Relaxed structures: Pnnm FeSe2(010) on Pnma Ca2Ge(100)

5 cells of FeSe2(010) on 2 of Ca2Ge(100), with [100] along [010]; the film is strained by +1.1% and +0.8% in the plane and −0.1% along its normal. The learned potential PET-MAD placed the film on the substrate, for up to three pairs of terminations. DFT then relaxed up to 6 Å on each side of the interface, with the rest of the substrate held and the rest of the film rigid, and the same atoms of each slab alone.

The interface (48 Ca, 40 Fe, 24 Ge and 80 Se atoms), relaxed in r2SCAN+rVV10:
192
Lattice="4.8228 0 0 0 17.9972 0 0 0 60.48" pbc="T T F"
Ca 1.204 7.314 7.835
Ca 1.204 16.313 7.835
Ca 1.201 3.648 8.308
Ca 1.201 12.647 8.308
Ge 3.615 5.561 8.93
Ge 3.615 14.56 8.93
Ge 1.206 0.964 9.402
Ge 1.206 9.963 9.402
Ca 3.618 8.479 10.028
Ca 3.618 17.478 10.028
Ca 3.62 2.901 10.915
Ca 3.62 11.899 10.915
Ca 1.208 6.122 11.281
Ca 1.208 15.121 11.281
Ca 1.205 0.69 12.369
Ca 1.205 9.688 12.369
Ge 3.617 8.071 13.022
Ge 3.617 17.07 13.022
Ge 1.206 3.572 13.075
Ge 1.206 12.57 13.075
Ca 3.617 5.186 13.778
Ca 3.617 14.184 13.778
Ca 3.617 1.605 14.812
Ca 3.617 10.603 14.812
Ca 1.206 7.394 15.093
Ca 1.206 16.393 15.093
Ca 1.206 3.813 16.128
Ca 1.206 12.811 16.128
Ge 3.617 5.427 16.83
Ge 3.617 14.425 16.83
Ge 1.206 0.927 16.883
Ge 1.206 9.926 16.883
Ca 3.617 8.312 17.585
Ca 3.617 17.311 17.585
Ca 3.617 2.895 18.62
Ca 3.617 11.893 18.62
Ca 1.206 6.104 18.901
Ca 1.206 15.103 18.901
Ca 1.206 0.687 19.935
Ca 1.206 9.685 19.935
Ge 3.617 8.071 20.638
Ge 3.617 17.07 20.638
Ge 1.206 3.572 20.691
Ge 1.206 12.57 20.691
Ca 3.617 5.186 21.393
Ca 3.617 14.184 21.393
Ca 3.617 1.605 22.428
Ca 3.617 10.603 22.428
Ca 1.206 7.394 22.709
Ca 1.206 16.393 22.709
Ca 1.206 3.813 23.743
Ca 1.206 12.811 23.743
Ge 1.202 0.959 24.372
Ge 3.617 5.427 24.445
Ge 3.617 14.425 24.445
Ge 1.212 9.936 24.494
Ca 3.631 8.245 24.857
Ca 3.625 17.415 25.399
Ca 3.618 2.717 25.861
Ca 3.593 11.444 26.297
Ca 1.205 13.975 26.866
Ge 1.211 1.687 26.99
Ge 3.63 6.32 27.029
Ge 3.623 15.277 27.202
Ca 1.242 8.229 27.347
Ca 1.223 4.731 27.401
Ge 1.169 11.12 28.129
Ca 1.282 17.02 28.31
Ca 3.772 2.055 29.611
Ca 3.565 13.417 29.772
Ca 3.71 9.632 29.931
Se 1.385 3.941 30.137
Ca 3.529 5.87 30.156
Se 1.384 7.745 30.172
Se 1.192 14.864 30.159
Se 1.704 11.386 30.64
Se 1.894 0.375 30.788
Fe 0.876 2.254 31.904
Fe 0.918 5.826 31.88
Fe 0.919 9.451 31.921
Fe 0.853 13.202 31.92
Fe 0.766 16.604 31.892
Se 4.299 4.059 32.499
Se 4.331 7.652 32.516
Se 4.162 14.854 32.531
Se 4.377 0.467 32.57
Se 4.373 11.276 32.55
Se 1.904 2.246 33.904
Se 1.912 5.861 33.878
Se 1.938 9.481 33.901
Se 1.887 13.043 33.908
Se 1.861 16.651 33.888
Fe 3.244 0.459 34.631
Fe 3.242 4.062 34.652
Fe 3.252 7.65 34.656
Fe 3.251 11.262 34.658
Fe 3.219 14.855 34.675
Se 4.625 2.265 35.408
Se 4.629 5.855 35.408
Se 4.637 9.455 35.408
Se 4.617 13.066 35.418
Se 4.612 16.648 35.41
Se 2.205 0.456 36.775
Se 2.205 4.056 36.775
Se 2.205 7.655 36.775
Se 2.205 11.255 36.775
Se 2.205 14.854 36.775
Fe 0.822 2.26 37.521
Fe 0.822 5.859 37.521
Fe 0.822 9.459 37.521
Fe 0.822 13.058 37.521
Fe 0.822 16.658 37.521
Se 4.261 0.469 38.268
Se 4.261 4.068 38.268
Se 4.261 7.668 38.268
Se 4.261 11.267 38.268
Se 4.261 14.866 38.268
Se 1.847 2.267 39.643
Se 1.847 5.866 39.643
Se 1.847 9.466 39.643
Se 1.847 13.065 39.643
Se 1.847 16.664 39.643
Fe 3.232 0.461 40.389
Fe 3.232 4.06 40.389
Fe 3.232 7.66 40.389
Fe 3.232 11.259 40.389
Fe 3.232 14.859 40.389
Se 4.614 2.256 41.136
Se 4.614 5.856 41.136
Se 4.614 9.455 41.136
Se 4.614 13.054 41.136
Se 4.614 16.654 41.136
Se 2.205 0.456 42.511
Se 2.205 4.056 42.511
Se 2.205 7.655 42.511
Se 2.205 11.255 42.511
Se 2.205 14.854 42.511
Fe 0.822 2.26 43.257
Fe 0.822 5.859 43.257
Fe 0.822 9.459 43.257
Fe 0.822 13.058 43.257
Fe 0.822 16.658 43.257
Se 4.261 0.469 44.004
Se 4.261 4.068 44.004
Se 4.261 7.668 44.004
Se 4.261 11.267 44.004
Se 4.261 14.866 44.004
Se 1.847 2.267 45.379
Se 1.847 5.866 45.379
Se 1.847 9.466 45.379
Se 1.847 13.065 45.379
Se 1.847 16.664 45.379
Fe 3.232 0.461 46.125
Fe 3.232 4.06 46.125
Fe 3.232 7.66 46.125
Fe 3.232 11.259 46.125
Fe 3.232 14.859 46.125
Se 4.614 2.256 46.872
Se 4.614 5.856 46.872
Se 4.614 9.455 46.872
Se 4.614 13.054 46.872
Se 4.614 16.654 46.872
Se 2.2 0.458 48.241
Se 2.2 4.058 48.241
Se 2.2 7.657 48.241
Se 2.2 11.257 48.241
Se 2.2 14.856 48.241
Fe 0.817 2.257 48.986
Fe 0.817 5.856 48.986
Fe 0.817 9.456 48.986
Fe 0.817 13.055 48.986
Fe 0.817 16.655 48.986
Se 4.276 0.459 49.73
Se 4.276 4.059 49.73
Se 4.276 7.658 49.73
Se 4.276 11.258 49.73
Se 4.276 14.857 49.73
Se 1.853 2.257 51.167
Se 1.853 5.856 51.167
Se 1.853 9.456 51.167
Se 1.853 13.055 51.167
Se 1.853 16.655 51.167
Fe 3.33 0.457 51.739
Fe 3.33 4.056 51.739
Fe 3.33 7.655 51.739
Fe 3.33 11.255 51.739
Fe 3.33 14.854 51.739
Se 4.591 2.258 52.615
Se 4.591 5.857 52.615
Se 4.591 9.457 52.615
Se 4.591 13.056 52.615
Se 4.591 16.656 52.615

The strained slab of Pnnm FeSe2(010) alone (40 Fe and 80 Se atoms), relaxed in r2SCAN+rVV10:
120
Lattice="4.8228 0 0 0 17.9972 0 0 0 35.84" pbc="T T F"
Se 2.179 0.434 7.132
Se 2.179 4.034 7.133
Se 2.179 7.633 7.132
Se 2.179 11.233 7.133
Se 2.179 14.832 7.133
Fe 0.922 2.234 7.992
Fe 0.921 5.834 7.992
Fe 0.922 9.433 7.992
Fe 0.921 13.032 7.992
Fe 0.922 16.632 7.992
Se 4.293 0.434 8.588
Se 4.293 4.034 8.588
Se 4.293 7.633 8.588
Se 4.293 11.232 8.588
Se 4.293 14.832 8.588
Se 1.888 2.234 10.018
Se 1.887 5.834 10.018
Se 1.888 9.433 10.018
Se 1.887 13.032 10.018
Se 1.888 16.632 10.018
Fe 3.251 0.434 10.748
Fe 3.25 4.034 10.747
Fe 3.25 7.633 10.748
Fe 3.25 11.233 10.748
Fe 3.25 14.832 10.748
Se 4.631 2.235 11.5
Se 4.631 5.834 11.5
Se 4.631 9.434 11.5
Se 4.631 13.033 11.5
Se 4.631 16.632 11.5
Se 2.226 0.433 12.871
Se 2.226 4.032 12.871
Se 2.226 7.632 12.871
Se 2.226 11.231 12.871
Se 2.226 14.831 12.871
Fe 0.843 2.237 13.617
Fe 0.843 5.836 13.617
Fe 0.843 9.436 13.617
Fe 0.843 13.035 13.617
Fe 0.843 16.635 13.617
Se 4.281 0.445 14.364
Se 4.281 4.045 14.364
Se 4.281 7.644 14.364
Se 4.281 11.244 14.364
Se 4.281 14.843 14.364
Se 1.868 2.243 15.738
Se 1.868 5.843 15.738
Se 1.868 9.442 15.738
Se 1.868 13.042 15.738
Se 1.868 16.641 15.738
Fe 3.253 0.438 16.485
Fe 3.253 4.037 16.485
Fe 3.253 7.636 16.485
Fe 3.253 11.236 16.485
Fe 3.253 14.835 16.485
Se 4.635 2.233 17.232
Se 4.635 5.832 17.232
Se 4.635 9.432 17.232
Se 4.635 13.031 17.232
Se 4.635 16.631 17.232
Se 2.226 0.433 18.607
Se 2.226 4.032 18.607
Se 2.226 7.632 18.607
Se 2.226 11.231 18.607
Se 2.226 14.831 18.607
Fe 0.843 2.237 19.353
Fe 0.843 5.836 19.353
Fe 0.843 9.436 19.353
Fe 0.843 13.035 19.353
Fe 0.843 16.635 19.353
Se 4.281 0.445 20.1
Se 4.281 4.045 20.1
Se 4.281 7.644 20.1
Se 4.281 11.244 20.1
Se 4.281 14.843 20.1
Se 1.868 2.243 21.474
Se 1.868 5.843 21.474
Se 1.868 9.442 21.474
Se 1.868 13.042 21.474
Se 1.868 16.641 21.474
Fe 3.253 0.438 22.221
Fe 3.253 4.037 22.221
Fe 3.253 7.636 22.221
Fe 3.253 11.236 22.221
Fe 3.253 14.835 22.221
Se 4.635 2.233 22.968
Se 4.635 5.832 22.968
Se 4.635 9.432 22.968
Se 4.635 13.031 22.968
Se 4.635 16.631 22.968
Se 2.221 0.435 24.337
Se 2.221 4.034 24.337
Se 2.221 7.634 24.337
Se 2.221 11.233 24.337
Se 2.221 14.833 24.337
Fe 0.837 2.234 25.082
Fe 0.837 5.833 25.082
Fe 0.837 9.432 25.082
Fe 0.837 13.032 25.082
Fe 0.837 16.631 25.082
Se 4.297 0.436 25.826
Se 4.297 4.035 25.826
Se 4.297 7.635 25.826
Se 4.297 11.234 25.826
Se 4.297 14.834 25.826
Se 1.873 2.234 27.263
Se 1.873 5.833 27.263
Se 1.873 9.433 27.263
Se 1.873 13.032 27.263
Se 1.873 16.632 27.263
Fe 3.35 0.433 27.835
Fe 3.35 4.033 27.835
Fe 3.35 7.632 27.835
Fe 3.35 11.232 27.835
Fe 3.35 14.831 27.835
Se 4.612 2.235 28.711
Se 4.612 5.834 28.711
Se 4.612 9.434 28.711
Se 4.612 13.033 28.711
Se 4.612 16.632 28.711
